Relaxed structures from a DFT study of Ru on Sn's site in SnO2 (P42/mnm)

They can include metastable forms and reference structures, such as a clean host or a free molecule. Learned potentials proposed many of the starting structures, and made any amorphous part.

A periodic cell (O80RuSn39, charge +1, net moment 3 μB), relaxed in HSE06:
120
Lattice="9.5091 -4.7546 -6.3757 -4.7546 -9.5091 6.3757 -9.5091 4.7546 -6.3757" pbc="T T T"
O 0.887 -0.886 -11.263
O 1.434 -3.273 -9.58
O -1.44 -1.444 -9.576
Sn 0 0 -9.567
O -3.267 1.436 -9.58
O -3.838 -5.687 -7.963
O -0.926 -3.837 -7.969
O 3.833 -3.828 -7.978
Sn -2.372 -2.377 -7.968
Sn 2.372 -2.377 -7.972
O -3.821 -0.922 -7.973
O 0.919 -0.92 -7.979
O -5.66 0.922 -7.974
O -3.363 -8.112 -6.376
O -1.481 -6.234 -6.376
O 3.298 -6.208 -6.376
Sn -0.005 -4.76 -6.376
Sn -4.754 -4.746 -6.376
Sn 4.744 -4.749 -6.376
O -3.296 -3.298 -6.376
O 1.451 -3.299 -6.376
O 6.2 -3.289 -6.376
O -6.208 -1.455 -6.376
O -1.449 -1.456 -6.376
Sn -4.744 -0.005 -6.376
Sn 0 0.001 -6.376
O -8.044 1.445 -6.376
O -3.29 1.454 -6.376
O -5.642 -8.622 -4.887
O -0.937 -8.594 -4.793
O 3.839 -8.587 -4.781
Sn -7.145 -7.117 -4.794
Sn -2.387 -7.14 -4.78
Sn 2.377 -7.131 -4.781
Sn 7.141 -7.123 -4.78
O -3.838 -5.687 -4.789
O 0.915 -5.676 -4.781
O 5.691 -5.669 -4.792
O -5.674 -3.833 -4.779
O -0.926 -3.837 -4.782
O 3.833 -3.828 -4.774
Sn -7.132 -2.377 -4.781
Sn -2.372 -2.377 -4.784
Sn 2.372 -2.377 -4.779
O -8.59 -0.921 -4.779
O -3.821 -0.922 -4.778
O 0.919 -0.92 -4.772
O -5.66 0.921 -4.778
Sn -7.119 2.363 -4.793
O -1.488 -10.945 -3.205
Sn -0.01 -9.501 -3.191
Sn 4.76 -9.507 -3.186
O -3.315 -8.064 -3.2
O 1.452 -8.053 -3.189
O 6.221 -8.048 -3.189
O -6.189 -6.236 -3.205
O -1.467 -6.215 -3.189
O 3.302 -6.21 -3.19
Sn -4.749 -4.752 -3.19
Sn -0.006 -4.756 -3.186
Sn 4.764 -4.761 -3.191
Sn -9.519 -4.747 -3.185
O -8.057 -3.298 -3.186
O -3.288 -3.293 -3.187
O 1.434 -3.273 -3.171
O -10.976 -1.461 -3.187
O -6.207 -1.456 -3.186
O -1.44 -1.444 -3.176
Sn -9.515 -0.001 -3.19
Sn -4.745 -0.007 -3.185
Sn 0 0 -3.185
O -3.267 1.437 -3.171
Sn 2.364 -11.871 -1.582
O 0.905 -10.429 -1.598
O -5.674 -8.588 -1.604
O -0.934 -8.587 -1.598
O 3.835 -8.588 -1.597
Sn -7.127 -7.131 -1.597
Sn -2.383 -7.131 -1.592
Sn 2.377 -7.131 -1.594
O -8.588 -5.68 -1.602
O -3.829 -5.671 -1.594
O 0.919 -5.675 -1.597
O -10.446 -3.839 -1.583
O -5.67 -3.832 -1.595
O -0.917 -3.821 -1.587
Sn -11.897 -2.385 -1.596
Sn -7.132 -2.377 -1.595
Sn -2.368 -2.368 -1.596
Sn 2.39 -2.391 -1.582
O -8.594 -0.921 -1.595
O -3.818 -0.914 -1.583
O 0.887 -0.886 -1.489
O -1.465 -10.963 0
O 3.289 -10.953 0
Sn -0.012 -9.503 0
O -3.306 -8.052 0
O 1.453 -8.054 0
O -10.955 -6.219 0
O -6.206 -6.209 0
O -1.459 -6.21 0
Sn -9.499 -4.759 0
Sn -0.001 -4.762 0
Sn -4.75 -4.748 0
O -8.053 -3.3 0
O -3.274 -3.274 0
O -1.392 -1.396 0
Ru 0 0.001 0
O 0.904 -10.43 1.598
O -5.674 -8.588 1.604
O -0.934 -8.586 1.597
Sn -7.127 -7.131 1.596
Sn -2.383 -7.131 1.592
O -8.588 -5.68 1.602
O -3.829 -5.671 1.594
O -0.917 -3.821 1.587
O -1.488 -10.944 3.204
O -3.315 -8.064 3.2
O -6.189 -6.235 3.204
O -5.642 -8.622 4.887

A periodic cell (O80RuSn39, net moment 2 μB), relaxed in HSE06:
120
Lattice="9.5091 -4.7546 -6.3757 -4.7546 -9.5091 6.3757 -9.5091 4.7546 -6.3757" pbc="T T T"
O 0.897 -0.897 -11.2
O 1.439 -3.287 -9.568
O -1.455 -1.453 -9.557
Sn 0 0.001 -9.576
O -3.282 1.447 -9.567
O -3.834 -5.684 -7.966
O -0.933 -3.84 -7.966
O 3.828 -3.831 -7.973
Sn -2.384 -2.375 -7.968
Sn 2.369 -2.377 -7.97
O -3.839 -0.917 -7.966
O 0.919 -0.92 -7.973
O -5.682 0.934 -7.974
O -3.353 -8.108 -6.376
O -1.477 -6.239 -6.376
O 3.3 -6.209 -6.376
Sn -4.757 -4.754 -6.376
Sn -0.012 -4.763 -6.376
Sn 4.752 -4.748 -6.376
O -3.303 -3.3 -6.376
O 1.447 -3.302 -6.376
O 6.202 -3.293 -6.376
O -1.458 -1.456 -6.376
O -6.215 -1.449 -6.376
Sn -4.764 0.015 -6.376
Sn 0 0.001 -6.376
O -8.048 1.447 -6.376
O -3.296 1.461 -6.376
O -5.651 -8.611 -4.824
O -0.928 -8.596 -4.784
O 3.84 -8.584 -4.784
Sn -2.394 -7.153 -4.781
Sn -7.113 -7.148 -4.789
Sn 2.378 -7.131 -4.782
Sn 7.15 -7.109 -4.781
O -3.834 -5.684 -4.786
O 0.916 -5.678 -4.784
O 5.684 -5.666 -4.784
O -5.671 -3.829 -4.779
O -0.933 -3.84 -4.786
O 3.828 -3.831 -4.779
Sn -7.131 -2.377 -4.781
Sn -2.384 -2.375 -4.784
Sn 2.369 -2.377 -4.782
O -8.592 -0.924 -4.778
O -3.839 -0.917 -4.785
O 0.919 -0.92 -4.779
O -5.682 0.934 -4.778
Sn -7.149 2.394 -4.789
O -1.471 -10.955 -3.191
Sn 0.001 -9.514 -3.186
Sn 4.763 -9.507 -3.189
O -3.299 -8.055 -3.182
O 1.457 -8.055 -3.19
O 6.215 -8.047 -3.193
O -6.193 -6.221 -3.193
O -1.459 -6.215 -3.193
O 3.298 -6.207 -3.19
Sn -9.508 -4.759 -3.19
Sn -4.746 -4.753 -3.187
Sn -0.008 -4.755 -3.189
Sn 4.754 -4.748 -3.186
O -8.052 -3.301 -3.186
O -3.295 -3.293 -3.182
O 1.439 -3.287 -3.183
O -10.968 -1.46 -3.183
O -6.211 -1.453 -3.186
O -1.455 -1.453 -3.194
Sn -9.517 0 -3.187
Sn -4.755 0.006 -3.19
Sn 0 0.001 -3.176
O -3.282 1.447 -3.185
Sn 2.396 -11.902 -1.587
O 0.928 -10.442 -1.598
O -5.672 -8.587 -1.597
O -0.914 -8.591 -1.591
O 3.838 -8.584 -1.598
Sn -7.123 -7.13 -1.594
Sn -2.369 -7.133 -1.592
Sn 2.378 -7.131 -1.595
O -8.582 -5.676 -1.597
O -3.821 -5.668 -1.59
O 0.917 -5.678 -1.597
O -10.437 -3.842 -1.592
O -5.67 -3.83 -1.592
O -0.919 -3.824 -1.59
Sn -11.904 -2.399 -1.595
Sn -7.131 -2.377 -1.594
Sn -2.359 -2.354 -1.595
Sn 2.36 -2.36 -1.587
O -8.593 -0.923 -1.592
O -3.825 -0.912 -1.592
O 0.897 -0.897 -1.552
O -1.458 -10.968 0
O 3.294 -10.955 0
Sn 0.011 -9.523 0
O -3.295 -8.052 0
O 1.462 -8.059 0
O -10.956 -6.215 0
O -6.201 -6.205 0
O -1.451 -6.208 0
Sn -9.506 -4.76 0
Sn 0.004 -4.754 0
Sn -4.741 -4.744 0
O -8.054 -3.299 0
O -3.276 -3.269 0
O -1.401 -1.399 0
Ru 0 0.001 0
O 0.928 -10.442 1.598
O -5.672 -8.587 1.597
O -0.914 -8.59 1.59
Sn -7.123 -7.13 1.594
Sn -2.369 -7.133 1.592
O -8.581 -5.676 1.597
O -3.821 -5.668 1.59
O -0.919 -3.824 1.59
O -1.472 -10.955 3.191
O -3.299 -8.055 3.181
O -6.193 -6.221 3.192
O -5.651 -8.611 4.824

A periodic cell (O80RuSn39, charge +1, net moment 3 μB), relaxed in DD-r2SCAN (24.3% exact exchange):
120
Lattice="9.4416 -4.7208 -6.343 -4.7208 -9.4416 6.343 -9.4416 4.7208 -6.343" pbc="T T T"
O 0.885 -0.883 -11.199
O 1.423 -3.252 -9.531
O -1.429 -1.434 -9.526
Sn 0 0 -9.516
O -3.245 1.424 -9.53
O -3.808 -5.649 -7.922
O -0.92 -3.809 -7.928
O 3.804 -3.8 -7.937
Sn -2.355 -2.361 -7.927
Sn 2.356 -2.361 -7.931
O -3.792 -0.917 -7.932
O 0.915 -0.916 -7.938
O -5.622 0.917 -7.933
O -3.338 -8.055 -6.343
O -1.467 -6.187 -6.343
O 3.276 -6.163 -6.343
Sn -4.721 -4.713 -6.343
Sn -0.004 -4.727 -6.343
Sn 4.711 -4.716 -6.343
O -3.274 -3.277 -6.343
O 1.44 -3.278 -6.343
O 6.156 -3.27 -6.343
O -6.161 -1.443 -6.343
O -1.437 -1.444 -6.343
Sn -4.71 -0.006 -6.343
Sn 0 0 -6.343
O -7.99 1.434 -6.343
O -3.269 1.442 -6.343
O -5.605 -8.558 -4.856
O -0.932 -8.531 -4.768
O 3.81 -8.525 -4.756
Sn -7.093 -7.068 -4.768
Sn -2.368 -7.088 -4.753
Sn 2.36 -7.081 -4.756
Sn 7.089 -7.075 -4.753
O -3.808 -5.649 -4.764
O 0.911 -5.638 -4.756
O 5.653 -5.631 -4.768
O -5.636 -3.805 -4.754
O -0.92 -3.809 -4.758
Sn -7.081 -2.36 -4.757
Sn -2.355 -2.361 -4.759
Sn 2.356 -2.361 -4.755
O -8.526 -0.916 -4.754
O -3.792 -0.917 -4.754
O -5.622 0.917 -4.753
Sn -7.069 2.347 -4.768
O 3.804 -3.8 -4.749
O 0.915 -0.916 -4.748
O -1.475 -10.866 -3.188
Sn -0.009 -9.435 -3.174
Sn 4.726 -9.44 -3.169
O -3.292 -8.008 -3.183
O 1.44 -7.998 -3.173
O 6.174 -7.994 -3.171
O -6.143 -6.19 -3.188
O -1.453 -6.168 -3.171
O 3.281 -6.165 -3.173
Sn -9.451 -4.714 -3.169
Sn -4.716 -4.72 -3.174
Sn -0.005 -4.722 -3.169
Sn 4.73 -4.728 -3.174
O -8.002 -3.277 -3.17
O -3.268 -3.273 -3.171
O 1.423 -3.252 -3.155
O -10.895 -1.448 -3.172
O -6.161 -1.444 -3.17
O -1.429 -1.434 -3.16
Sn -9.447 -0.001 -3.174
Sn -4.712 -0.007 -3.169
Sn 0 0 -3.17
O -3.246 1.424 -3.155
Sn 2.348 -11.789 -1.574
O 0.901 -10.359 -1.59
O -5.635 -8.526 -1.595
O -0.929 -8.524 -1.589
O 3.806 -8.526 -1.588
Sn -7.077 -7.081 -1.588
Sn -2.365 -7.081 -1.584
Sn 2.36 -7.081 -1.586
O -8.525 -5.642 -1.594
O -3.8 -5.633 -1.585
O 0.915 -5.637 -1.588
O -10.374 -3.81 -1.575
O -5.632 -3.804 -1.587
O -0.913 -3.792 -1.579
Sn -11.81 -2.367 -1.589
Sn -7.081 -2.36 -1.587
Sn -2.353 -2.354 -1.589
Sn 2.373 -2.374 -1.574
O -8.53 -0.917 -1.587
O -3.789 -0.911 -1.575
O 0.885 -0.884 -1.487
O -1.452 -10.883 0
O 3.269 -10.876 0
Sn -0.011 -9.436 0
O -3.284 -7.998 0
O 1.441 -7.999 0
O -10.877 -6.171 0
O -6.16 -6.163 0
O -1.447 -6.164 0
Sn -9.432 -4.726 0
Sn -4.716 -4.714 0
Sn 0 -4.728 0
O -7.997 -3.279 0
O -3.254 -3.254 0
O -1.382 -1.387 0
Ru 0 0 0
O 0.901 -10.359 1.59
O -5.635 -8.526 1.595
O -0.929 -8.524 1.589
Sn -7.077 -7.081 1.588
Sn -2.365 -7.081 1.584
O -8.525 -5.642 1.594
O -3.8 -5.633 1.586
O -0.912 -3.792 1.579
O -1.475 -10.865 3.188
O -3.292 -8.008 3.183
O -6.143 -6.19 3.188
O -5.605 -8.558 4.856

A periodic cell (O80RuSn39, net moment 2 μB), relaxed in DD-r2SCAN (24.3% exact exchange):
120
Lattice="9.4416 -4.7208 -6.343 -4.7208 -9.4416 6.343 -9.4416 4.7208 -6.343" pbc="T T T"
O 0.894 -0.895 -11.134
O 1.428 -3.267 -9.518
O -1.444 -1.442 -9.508
Sn 0 0 -9.525
O -3.263 1.436 -9.516
O -3.806 -5.646 -7.925
O -0.928 -3.811 -7.925
O 3.799 -3.803 -7.931
Sn -2.367 -2.359 -7.927
Sn 2.352 -2.361 -7.929
O -3.81 -0.913 -7.925
O 0.914 -0.916 -7.931
O -5.644 0.929 -7.933
O -3.327 -8.049 -6.343
O -1.464 -6.191 -6.343
O 3.278 -6.163 -6.343
Sn -4.724 -4.721 -6.343
Sn -0.013 -4.73 -6.343
Sn 4.718 -4.716 -6.343
O -3.282 -3.279 -6.343
O 1.435 -3.281 -6.343
O 6.157 -3.273 -6.342
O -6.17 -1.438 -6.343
O -1.446 -1.444 -6.343
Sn -4.731 0.014 -6.343
Sn 0 0 -6.343
O -7.995 1.436 -6.343
O -3.275 1.448 -6.342
O -5.616 -8.546 -4.792
O -0.924 -8.533 -4.759
O 3.809 -8.522 -4.759
Sn -7.065 -7.096 -4.763
Sn -2.377 -7.101 -4.756
Sn 2.36 -7.081 -4.757
Sn 7.097 -7.061 -4.756
O -3.806 -5.646 -4.76
O 0.911 -5.64 -4.759
O 5.644 -5.629 -4.759
O -5.633 -3.801 -4.754
O -0.928 -3.811 -4.76
O 3.799 -3.803 -4.754
Sn -7.081 -2.36 -4.756
Sn -2.367 -2.359 -4.759
Sn 2.353 -2.361 -4.757
O -8.53 -0.919 -4.754
O -3.81 -0.913 -4.76
O 0.914 -0.916 -4.754
O -5.644 0.928 -4.753
Sn -7.098 2.376 -4.764
O -1.458 -10.877 -3.174
Sn 0.001 -9.447 -3.169
Sn 4.728 -9.441 -3.172
O -3.278 -7.999 -3.164
O 1.444 -8 -3.173
O 6.168 -7.993 -3.176
O -6.149 -6.174 -3.175
O -1.447 -6.169 -3.176
O 3.276 -6.162 -3.173
Sn -9.441 -4.726 -3.173
Sn -4.714 -4.72 -3.17
Sn -0.007 -4.721 -3.172
Sn 4.72 -4.715 -3.169
O -7.998 -3.279 -3.17
O -3.274 -3.272 -3.166
O 1.428 -3.267 -3.167
O -10.889 -1.448 -3.166
O -6.165 -1.441 -3.17
O -1.444 -1.442 -3.178
Sn -9.449 -0.001 -3.17
Sn -4.722 0.005 -3.173
Sn 0 0 -3.16
O -3.263 1.436 -3.168
Sn 2.377 -11.817 -1.579
O 0.923 -10.369 -1.589
O -5.635 -8.525 -1.588
O -0.911 -8.528 -1.582
O 3.808 -8.522 -1.588
Sn -7.074 -7.08 -1.585
Sn -2.354 -7.082 -1.583
Sn 2.36 -7.081 -1.586
O -8.52 -5.638 -1.588
O -3.793 -5.63 -1.582
O 0.912 -5.64 -1.588
O -10.366 -3.812 -1.583
O -5.632 -3.801 -1.583
O -0.915 -3.796 -1.582
Sn -11.819 -2.381 -1.587
Sn -7.081 -2.36 -1.585
Sn -2.344 -2.34 -1.587
Sn 2.344 -2.345 -1.579
O -8.531 -0.919 -1.584
O -3.797 -0.908 -1.583
O 0.894 -0.895 -1.551
O -1.446 -10.889 0
O 3.273 -10.877 0.001
Sn 0.009 -9.455 0
O -3.275 -7.998 0
O 1.448 -8.003 0
O -10.879 -6.168 0
O -6.156 -6.16 0.001
O -1.439 -6.162 0.001
Sn -9.439 -4.726 0
Sn -4.708 -4.711 0.001
Sn 0.003 -4.72 0
O -7.999 -3.278 0
O -3.257 -3.25 0
O -1.394 -1.392 0
Ru 0 0 0
O 0.922 -10.37 1.59
O -5.635 -8.525 1.589
O -0.911 -8.528 1.583
Sn -7.074 -7.08 1.587
Sn -2.354 -7.083 1.585
O -8.52 -5.638 1.589
O -3.793 -5.63 1.583
O -0.915 -3.796 1.583
O -1.458 -10.877 3.174
O -3.278 -7.999 3.165
O -6.149 -6.174 3.176
O -5.616 -8.546 4.792

A periodic cell (O80RuSn39, charge +1, net moment 3 μB), relaxed in r2SCAN:
120
Lattice="9.5192 -4.7596 -6.4013 -4.7596 -9.5192 6.4013 -9.5192 4.7596 -6.4013" pbc="T T T"
O 0.893 -0.892 -11.3
O 1.434 -3.277 -9.618
O -1.441 -1.446 -9.614
Sn 0 0 -9.603
O -3.272 1.436 -9.617
O -3.84 -5.693 -7.994
O -0.927 -3.841 -8.001
O 3.836 -3.832 -8.01
Sn -2.375 -2.38 -7.999
Sn 2.375 -2.38 -8.004
O -3.823 -0.924 -8.004
O 0.921 -0.922 -8.01
O -5.667 0.923 -8.006
O -3.36 -8.115 -6.401
O -1.478 -6.237 -6.401
O 3.302 -6.215 -6.401
Sn -4.76 -4.752 -6.401
Sn -0.004 -4.765 -6.401
Sn 4.749 -4.754 -6.401
O -3.301 -3.302 -6.401
O 1.452 -3.304 -6.401
O 6.206 -3.295 -6.401
O -6.213 -1.456 -6.401
O -1.45 -1.457 -6.401
Sn -4.749 -0.006 -6.401
Sn 0 0 -6.401
O -8.054 1.445 -6.401
O -3.296 1.455 -6.401
O -5.653 -8.627 -4.898
O -0.939 -8.603 -4.811
O 3.841 -8.596 -4.799
Sn -7.152 -7.126 -4.812
Sn -2.387 -7.145 -4.798
Sn 2.38 -7.139 -4.8
Sn 7.147 -7.133 -4.798
O -3.84 -5.693 -4.807
O 0.918 -5.683 -4.799
O 5.698 -5.676 -4.811
O -5.682 -3.837 -4.798
O -0.927 -3.841 -4.801
O 3.836 -3.832 -4.792
Sn -7.14 -2.38 -4.8
Sn -2.375 -2.38 -4.803
Sn 2.375 -2.38 -4.798
O -8.597 -0.923 -4.798
O -3.823 -0.923 -4.797
O 0.921 -0.922 -4.792
O -5.667 0.923 -4.796
Sn -7.127 2.366 -4.812
O -1.488 -10.955 -3.216
Sn -0.009 -9.512 -3.203
Sn 4.765 -9.518 -3.198
O -3.319 -8.072 -3.213
O 1.453 -8.062 -3.202
O 6.225 -8.058 -3.201
O -6.194 -6.242 -3.216
O -1.466 -6.221 -3.201
O 3.307 -6.216 -3.202
Sn -9.528 -4.752 -3.197
Sn -4.755 -4.758 -3.203
Sn -0.005 -4.761 -3.198
Sn 4.769 -4.767 -3.203
O -8.067 -3.303 -3.199
O -3.294 -3.298 -3.2
O 1.434 -3.277 -3.184
O -10.985 -1.461 -3.2
O -6.212 -1.457 -3.199
O -1.441 -1.447 -3.188
Sn -9.524 -0.001 -3.203
Sn -4.751 -0.007 -3.197
Sn 0 0 -3.199
O -3.272 1.436 -3.184
Sn 2.367 -11.885 -1.589
O 0.907 -10.442 -1.604
O -5.681 -8.597 -1.608
O -0.936 -8.595 -1.603
O 3.837 -8.597 -1.603
Sn -7.135 -7.139 -1.602
Sn -2.385 -7.139 -1.598
Sn 2.38 -7.139 -1.6
O -8.595 -5.687 -1.608
O -3.832 -5.678 -1.6
O 0.922 -5.682 -1.603
O -10.458 -3.843 -1.589
O -5.678 -3.837 -1.601
O -0.92 -3.826 -1.593
Sn -11.906 -2.386 -1.602
Sn -7.14 -2.38 -1.601
Sn -2.373 -2.374 -1.602
Sn 2.392 -2.394 -1.589
O -8.601 -0.923 -1.601
O -3.821 -0.917 -1.589
O 0.893 -0.892 -1.502
O -1.464 -10.974 0
O 3.294 -10.964 0
Sn -0.011 -9.513 0
O -3.31 -8.062 0
O 1.453 -8.063 0
O -10.965 -6.224 0
O -6.212 -6.216 0
O -1.459 -6.216 0
Sn -9.509 -4.765 0
Sn -4.756 -4.754 0
Sn 0 -4.767 0
O -8.062 -3.305 0
O -3.282 -3.282 0
O -1.399 -1.404 0
Ru 0 0 0
O 0.907 -10.443 1.605
O -5.681 -8.597 1.609
O -0.936 -8.595 1.604
Sn -7.135 -7.139 1.603
Sn -2.385 -7.139 1.599
O -8.595 -5.687 1.609
O -3.832 -5.678 1.601
O -0.92 -3.826 1.594
O -1.488 -10.955 3.217
O -3.319 -8.072 3.214
O -6.194 -6.242 3.217
O -5.653 -8.628 4.899

A periodic cell (O80RuSn39, net moment 2 μB), relaxed in r2SCAN:
120
Lattice="9.5192 -4.7596 -6.4013 -4.7596 -9.5192 6.4013 -9.5192 4.7596 -6.4013" pbc="T T T"
O 0.899 -0.901 -11.24
O 1.439 -3.291 -9.606
O -1.457 -1.455 -9.595
Sn 0 0 -9.612
O -3.288 1.447 -9.604
O -3.838 -5.691 -7.997
O -0.935 -3.843 -7.998
O 3.83 -3.835 -8.004
Sn -2.387 -2.378 -7.999
Sn 2.372 -2.38 -8.001
O -3.843 -0.92 -7.998
O 0.92 -0.923 -8.003
O -5.689 0.936 -8.006
O -3.353 -8.113 -6.401
O -1.476 -6.242 -6.401
O 3.304 -6.215 -6.401
Sn -4.763 -4.76 -6.401
Sn -0.012 -4.768 -6.401
Sn 4.756 -4.754 -6.401
O -3.308 -3.305 -6.401
O 1.448 -3.307 -6.401
O 6.207 -3.298 -6.401
O -6.222 -1.45 -6.401
O -1.459 -1.457 -6.401
Sn -4.77 0.014 -6.401
Sn 0 0 -6.401
O -8.058 1.448 -6.401
O -3.302 1.461 -6.401
O -5.659 -8.618 -4.839
O -0.931 -8.604 -4.803
O 3.841 -8.593 -4.802
Sn -7.123 -7.155 -4.808
Sn -2.396 -7.159 -4.8
Sn 2.38 -7.139 -4.801
Sn 7.155 -7.119 -4.799
O -3.838 -5.691 -4.804
O 0.918 -5.685 -4.802
O 5.69 -5.674 -4.803
O -5.679 -3.833 -4.797
O -0.935 -3.843 -4.804
O 3.83 -3.835 -4.797
Sn -7.14 -2.379 -4.8
Sn -2.387 -2.378 -4.802
Sn 2.372 -2.38 -4.8
O -8.6 -0.926 -4.797
O -3.843 -0.92 -4.804
O 0.92 -0.923 -4.799
O -5.689 0.935 -4.796
Sn -7.156 2.396 -4.808
O -1.472 -10.966 -3.203
Sn 0.001 -9.524 -3.198
Sn 4.767 -9.518 -3.201
O -3.303 -8.064 -3.194
O 1.457 -8.065 -3.202
O 6.219 -8.058 -3.205
O -6.199 -6.227 -3.204
O -1.46 -6.22 -3.205
O 3.302 -6.213 -3.202
Sn -9.519 -4.764 -3.202
Sn -4.753 -4.759 -3.199
Sn -0.007 -4.76 -3.201
Sn 4.759 -4.754 -3.198
O -8.062 -3.305 -3.199
O -3.3 -3.299 -3.195
O 1.439 -3.291 -3.196
O -10.979 -1.46 -3.195
O -6.217 -1.454 -3.199
O -1.457 -1.455 -3.207
Sn -9.527 0 -3.199
Sn -4.761 0.005 -3.202
Sn 0 0 -3.19
O -3.288 1.447 -3.198
Sn 2.396 -11.914 -1.593
O 0.929 -10.454 -1.604
O -5.68 -8.596 -1.602
O -0.917 -8.598 -1.596
O 3.84 -8.593 -1.603
Sn -7.132 -7.139 -1.6
Sn -2.373 -7.14 -1.598
Sn 2.379 -7.139 -1.601
O -8.591 -5.684 -1.603
O -3.825 -5.676 -1.596
O 0.919 -5.685 -1.603
O -10.45 -3.845 -1.598
O -5.678 -3.834 -1.598
O -0.922 -3.828 -1.596
Sn -11.915 -2.4 -1.601
Sn -7.14 -2.38 -1.6
Sn -2.364 -2.36 -1.601
Sn 2.363 -2.364 -1.593
O -8.601 -0.925 -1.598
O -3.829 -0.915 -1.597
O 0.899 -0.901 -1.561
O -1.458 -10.979 0
O 3.298 -10.966 0
Sn 0.01 -9.533 0
O -3.3 -8.062 0.001
O 1.461 -8.068 0
O -10.967 -6.221 0
O -6.208 -6.211 0
O -1.452 -6.214 0.001
Sn -9.516 -4.765 0
Sn -4.748 -4.75 0.001
Sn 0.003 -4.759 0
O -8.064 -3.304 0.001
O -3.283 -3.276 0
O -1.407 -1.406 0
Ru 0 0 0
O 0.929 -10.454 1.606
O -5.681 -8.596 1.602
O -0.917 -8.599 1.597
Sn -7.132 -7.138 1.601
Sn -2.373 -7.141 1.599
O -8.591 -5.684 1.604
O -3.825 -5.676 1.597
O -0.922 -3.828 1.597
O -1.473 -10.966 3.204
O -3.303 -8.064 3.195
O -6.199 -6.227 3.205
O -5.66 -8.618 4.84
